Relaxed structures: Pnma SrSnO3(001) on Pna21 BiInO3(100)

1 cell of SrSnO3(001) on 1 of BiInO3(100), with [100] along [010]; the film is strained by +3.0% and −1.8% in the plane and −0.4% along its normal. The learned potential PET-MAD placed the film on the substrate, for up to three pairs of terminations. DFT then relaxed up to 6 Å on each side of the interface, with the rest of the substrate held and the rest of the film rigid, and the same atoms of each slab alone.

The interface (14 Bi, 14 In, 84 O, 14 Sn and 14 Sr atoms), relaxed in r2SCAN+rVV10:
140
Lattice="5.6183 0 0 0 8.3225 0 0 0 53.76" pbc="T T F"
O 3.833 5.842 6.917
O 3.938 1.858 6.988
Bi 3.04 0.002 7.449
O 0.732 3.949 7.615
In 5.562 5.933 8.039
In 0.024 2.031 8.111
Bi 2.853 4.308 8.107
O 4.978 8.033 8.302
O 1.873 6.187 8.881
O 1.795 1.15 9.003
O 4.517 5.354 9.803
O 4.769 1.953 10.064
O 2.126 3.852 10.603
Bi 5.581 8.252 10.613
In 2.781 1.85 10.879
In 2.779 5.98 10.919
O 3.441 8.021 11.197
Bi 5.614 4.11 11.328
O 0.9 6.107 11.922
O 1.094 1.204 12.156
O 3.903 5.366 12.685
O 3.706 1.941 12.933
O 0.643 3.872 13.636
Bi 2.816 8.309 13.563
In 0.002 1.855 13.914
In 5.616 6.017 13.913
O 4.975 8.034 14.191
Bi 2.802 4.148 14.264
O 1.912 6.102 14.894
O 1.715 1.204 15.142
O 4.524 5.366 15.67
O 4.721 1.941 15.919
Bi 5.611 8.309 16.549
O 2.166 3.872 16.621
In 2.807 1.855 16.9
In 2.811 6.017 16.898
Bi 0.007 4.148 17.25
O 3.452 8.034 17.177
O 0.897 6.102 17.88
O 1.094 1.204 18.128
O 3.903 5.366 18.656
O 3.706 1.941 18.904
Bi 2.816 8.309 19.535
O 0.643 3.872 19.607
In 0.002 1.855 19.886
In 5.616 6.017 19.884
Bi 2.802 4.148 20.236
O 4.975 8.034 20.163
O 1.912 6.102 20.866
O 1.715 1.204 21.114
O 4.524 5.366 21.642
O 4.711 1.937 21.875
Bi 5.607 0.016 22.53
O 2.155 3.884 22.58
In 2.798 1.872 22.85
In 2.81 6.025 22.862
Bi 0.004 4.161 23.228
O 3.441 8.044 23.176
O 0.909 6.091 23.856
O 1.087 1.249 24.067
O 3.893 5.378 24.605
O 3.709 1.966 24.824
Bi 2.894 0.039 25.501
O 0.621 3.891 25.641
In 0.015 1.836 25.849
In 5.597 6.052 25.823
O 5.017 8.069 26.059
Bi 2.807 4.117 26.181
O 1.817 6.08 26.957
O 1.773 1.36 27.056
O 4.461 5.586 27.555
O 4.583 2.044 27.68
O 2.513 3.873 28.592
Sr 0.091 8.125 28.626
Sn 2.885 1.793 28.728
Sn 2.868 6.004 28.747
Sr 5.585 3.89 28.96
O 3.119 8.036 28.978
O 1.22 1.79 29.922
O 1.182 6.003 29.883
O 3.993 2.095 30.436
O 3.998 5.66 30.416
O 5.504 8.055 31.285
Sn 0.024 1.775 31.58
Sr 2.721 3.882 31.588
Sn 0.021 6.016 31.573
Sr 2.931 8.066 31.555
O 0.16 3.896 31.806
O 1.64 1.545 32.799
O 1.645 6.243 32.787
O 4.455 1.537 33.218
O 4.454 6.251 33.217
O 2.891 3.895 34.082
Sn 2.837 1.814 34.429
Sn 2.837 5.975 34.429
Sr 0.161 8.055 34.4
Sr 5.513 3.894 34.458
O 2.783 8.056 34.776
O 1.222 2.091 35.64
O 1.22 5.697 35.641
O 4.03 2.09 36.066
O 4.029 5.698 36.066
O 5.593 8.056 36.932
Sr 2.704 3.894 37.249
Sn 0.028 1.814 37.278
Sn 0.028 5.975 37.278
Sr 2.97 8.055 37.307
O 0.082 3.895 37.625
O 1.644 1.537 38.49
O 1.643 6.251 38.489
O 4.455 1.537 38.916
O 4.454 6.251 38.916
O 2.891 3.895 39.78
Sn 2.837 1.814 40.127
Sn 2.837 5.975 40.127
Sr 0.161 8.055 40.099
Sr 5.513 3.894 40.156
O 2.783 8.056 40.474
O 1.222 2.091 41.339
O 1.22 5.697 41.339
O 4.03 2.09 41.764
O 4.029 5.698 41.764
O 5.556 8.056 42.668
Sr 2.704 3.894 42.914
Sr 2.991 8.056 42.946
Sn 0.028 1.82 42.995
Sn 0.028 5.966 42.995
O 0.112 3.894 43.33
O 1.782 1.613 43.982
O 1.782 6.175 43.981
O 4.573 1.635 44.767
O 4.574 6.15 44.768
O 3.095 3.894 45.602
Sn 2.77 1.785 45.718
Sn 2.769 6.003 45.717
Sr 0.082 3.896 45.897
O 3.069 8.055 46.038
Sr 0.135 8.057 46.101
O 1.187 1.886 46.84
O 1.187 5.899 46.841

The strained slab of Pnma SrSnO3(001) alone (42 O, 14 Sn and 14 Sr atoms), relaxed in r2SCAN+rVV10:
70
Lattice="5.6183 0 0 0 8.3225 0 0 0 33.6" pbc="T T F"
O 4.458 1.738 7.236
O 4.458 6.055 7.236
Sr 5.516 3.897 7.941
O 2.624 3.897 8.054
Sr 5.572 8.058 8.172
Sn 2.886 1.843 8.364
Sn 2.886 5.951 8.364
O 2.574 8.058 8.487
O 1.079 2.001 9.302
O 1.079 5.793 9.302
O 3.867 1.996 10.102
O 3.867 5.798 10.102
O 5.562 8.058 10.752
Sn 0.011 1.811 11.075
Sr 2.665 3.897 11.131
Sn 0.011 5.983 11.075
Sr 2.944 8.058 11.162
O 0.09 3.897 11.401
O 1.625 1.566 12.304
O 1.624 6.229 12.304
O 4.456 1.54 12.742
O 4.456 6.254 12.742
O 2.892 3.898 13.607
Sr 0.162 8.058 13.925
Sn 2.839 1.817 13.953
Sr 5.514 3.897 13.982
Sn 2.838 5.978 13.953
O 2.784 8.059 14.301
O 1.223 2.094 15.165
O 1.222 5.7 15.165
O 4.032 2.094 15.59
O 4.031 5.701 15.591
O 5.594 8.059 16.456
Sn 0.029 1.817 16.802
Sr 2.706 3.897 16.774
Sn 0.029 5.978 16.802
Sr 2.971 8.059 16.831
O 0.083 3.898 17.15
O 1.645 1.54 18.015
O 1.645 6.254 18.014
O 4.456 1.54 18.44
O 4.456 6.254 18.44
O 2.892 3.898 19.305
Sr 0.162 8.058 19.623
Sn 2.839 1.817 19.651
Sr 5.514 3.897 19.68
Sn 2.838 5.978 19.651
O 2.784 8.059 19.999
O 1.223 2.094 20.863
O 1.222 5.7 20.864
O 4.032 2.094 21.288
O 4.031 5.701 21.289
O 5.558 8.059 22.193
Sr 2.706 3.897 22.438
Sn 0.03 1.823 22.519
Sn 0.029 5.97 22.52
Sr 2.992 8.059 22.47
O 0.114 3.897 22.855
O 1.784 1.617 23.506
O 1.783 6.178 23.506
O 4.574 1.638 24.291
O 4.576 6.153 24.293
O 3.096 3.897 25.126
Sn 2.772 1.788 25.242
Sn 2.771 6.006 25.242
Sr 0.083 3.899 25.421
Sr 0.137 8.06 25.625
O 3.071 8.058 25.562
O 1.188 1.889 26.365
O 1.188 5.902 26.365

The interface (14 Bi, 14 In, 84 O, 14 Sn and 14 Sr atoms), relaxed in r2SCAN+rVV10:
140
Lattice="5.6183 0 0 0 8.3225 0 0 0 53.76" pbc="T T F"
O 3.833 5.842 6.848
O 3.938 1.858 6.919
Bi 3.04 0.002 7.38
O 0.732 3.949 7.546
In 0.024 2.031 8.041
Bi 2.853 4.308 8.037
In 5.562 5.933 7.97
O 4.978 8.033 8.233
O 1.873 6.187 8.812
O 1.795 1.15 8.934
O 4.517 5.354 9.733
O 4.769 1.953 9.994
O 2.126 3.852 10.534
Bi 5.581 8.252 10.544
In 2.781 1.85 10.809
In 2.779 5.98 10.85
O 3.441 8.021 11.128
Bi 5.614 4.11 11.259
O 0.9 6.107 11.853
O 1.094 1.204 12.087
O 3.903 5.366 12.615
O 3.706 1.941 12.864
Bi 2.816 8.309 13.494
O 0.643 3.872 13.566
In 0.002 1.855 13.845
In 5.616 6.017 13.843
O 4.975 8.034 14.122
Bi 2.802 4.148 14.195
O 1.912 6.102 14.825
O 1.715 1.204 15.073
O 4.524 5.366 15.601
O 4.721 1.941 15.849
Bi 5.611 8.309 16.48
O 2.166 3.872 16.552
In 2.807 1.855 16.831
In 2.811 6.017 16.829
O 3.452 8.034 17.108
Bi 0.007 4.148 17.181
O 0.897 6.102 17.811
O 1.094 1.204 18.059
O 3.903 5.366 18.587
O 3.706 1.941 18.835
O 0.643 3.872 19.538
Bi 2.816 8.309 19.465
In 0.002 1.855 19.817
In 5.616 6.017 19.815
O 4.975 8.034 20.094
Bi 2.802 4.148 20.166
O 1.912 6.102 20.797
O 1.715 1.204 21.045
O 4.524 5.366 21.573
O 4.711 1.938 21.805
Bi 5.607 0.016 22.461
O 2.155 3.884 22.511
In 2.798 1.871 22.781
In 2.81 6.025 22.792
O 3.441 8.044 23.107
Bi 0.006 4.161 23.159
O 0.908 6.091 23.786
O 1.088 1.249 23.998
O 3.894 5.378 24.536
O 3.71 1.967 24.755
Bi 2.896 0.039 25.432
O 0.622 3.892 25.57
In 0.016 1.836 25.779
In 5.598 6.052 25.753
O 5.018 8.069 25.991
Bi 2.809 4.119 26.112
O 1.817 6.08 26.888
O 1.774 1.36 26.988
O 4.46 5.583 27.483
O 4.584 2.046 27.611
O 2.514 3.874 28.525
Sr 0.094 8.128 28.557
Sn 2.886 1.794 28.659
Sn 2.87 6.005 28.678
Sr 5.587 3.891 28.891
O 3.121 8.036 28.908
O 1.183 6.005 29.813
O 1.221 1.79 29.853
O 4 5.661 30.346
O 3.995 2.095 30.366
O 5.505 8.056 31.216
Sn 0.026 1.776 31.511
Sr 2.723 3.882 31.518
Sn 0.023 6.017 31.504
Sr 2.932 8.068 31.485
O 0.162 3.897 31.736
O 1.642 1.546 32.73
O 1.647 6.244 32.718
O 4.456 1.538 33.148
O 4.456 6.252 33.148
O 2.893 3.896 34.013
Sr 0.163 8.056 34.331
Sn 2.839 1.815 34.359
Sr 5.515 3.895 34.388
Sn 2.839 5.976 34.36
O 2.785 8.057 34.707
O 1.224 2.092 35.571
O 1.222 5.698 35.572
O 4.032 2.092 35.997
O 4.031 5.699 35.997
O 5.594 8.057 36.862
Sn 0.03 1.815 37.209
Sr 2.706 3.895 37.18
Sn 0.03 5.976 37.209
Sr 2.972 8.056 37.238
O 0.084 3.896 37.556
O 1.646 1.538 38.421
O 1.645 6.252 38.42
O 4.456 1.538 38.847
O 4.456 6.252 38.846
O 2.893 3.896 39.711
Sr 0.163 8.056 40.029
Sn 2.839 1.815 40.058
Sr 5.515 3.895 40.087
Sn 2.839 5.976 40.058
O 2.785 8.057 40.405
O 1.224 2.092 41.27
O 1.222 5.698 41.27
O 4.032 2.092 41.695
O 4.031 5.699 41.695
O 0.102 8.077 42.535
Sn 0.013 1.806 42.922
Sr 2.707 3.879 42.876
Sn 0.04 5.984 42.908
Sr 2.895 8.023 42.898
O 0.022 3.898 43.274
O 1.756 1.661 43.917
O 4.321 6.53 44.251
O 1.488 6.095 44.421
O 4.505 1.565 44.735
O 2.942 3.898 45.495
Sn 2.695 1.757 45.679
Sn 3.109 5.994 45.718
Sr 0.052 3.866 45.828
Sr 0.102 7.984 46.007
O 2.703 8.004 46.048
O 1.126 1.919 46.809
O 4.662 5.855 46.909

The strained slab of Pnma SrSnO3(001) alone (42 O, 14 Sn and 14 Sr atoms), relaxed in r2SCAN+rVV10:
70
Lattice="5.6183 0 0 0 8.3225 0 0 0 33.6" pbc="T T F"
O 4.461 1.741 7.167
O 4.462 6.057 7.167
Sr 5.52 3.899 7.872
O 2.628 3.899 7.985
Sr 5.576 8.06 8.104
Sn 2.89 1.845 8.295
Sn 2.89 5.953 8.295
O 2.578 8.06 8.418
O 1.083 2.003 9.233
O 1.083 5.795 9.233
O 3.871 1.999 10.033
O 3.871 5.801 10.033
O 5.566 8.061 10.684
Sn 0.015 1.814 11.006
Sn 0.015 5.985 11.005
Sr 2.669 3.9 11.062
Sr 2.948 8.061 11.093
O 0.094 3.9 11.332
O 1.628 1.568 12.235
O 1.628 6.231 12.236
O 4.46 1.543 12.673
O 4.459 6.257 12.673
O 2.896 3.9 13.538
Sn 2.842 1.819 13.884
Sr 5.518 3.9 13.913
Sn 2.842 5.981 13.884
Sr 0.166 8.061 13.856
O 2.788 8.062 14.232
O 1.227 2.097 15.096
O 1.226 5.703 15.097
O 4.035 2.096 15.521
O 4.035 5.703 15.522
O 5.598 8.062 16.387
Sn 0.033 1.82 16.733
Sr 2.709 3.9 16.705
Sn 0.033 5.98 16.733
Sr 2.975 8.061 16.762
O 0.087 3.901 17.081
O 1.649 1.543 17.946
O 1.649 6.257 17.945
O 4.46 1.543 18.371
O 4.459 6.257 18.371
O 2.896 3.9 19.236
Sn 2.842 1.819 19.582
Sr 5.518 3.9 19.611
Sn 2.842 5.981 19.582
Sr 0.166 8.061 19.554
O 2.788 8.062 19.93
O 1.227 2.097 20.794
O 1.226 5.703 20.795
O 4.035 2.096 21.219
O 4.035 5.703 21.22
O 0.105 8.082 22.059
Sn 0.016 1.811 22.447
Sr 2.711 3.883 22.4
Sn 0.043 5.988 22.433
Sr 2.899 8.028 22.423
O 0.025 3.902 22.799
O 1.76 1.665 23.441
O 4.324 6.535 23.776
O 1.491 6.1 23.946
O 4.508 1.57 24.259
O 2.945 3.902 25.02
Sn 2.698 1.761 25.204
Sn 3.112 5.998 25.242
Sr 0.055 3.871 25.353
Sr 0.105 7.989 25.532
O 2.706 8.009 25.573
O 1.129 1.924 26.334
O 4.665 5.86 26.434
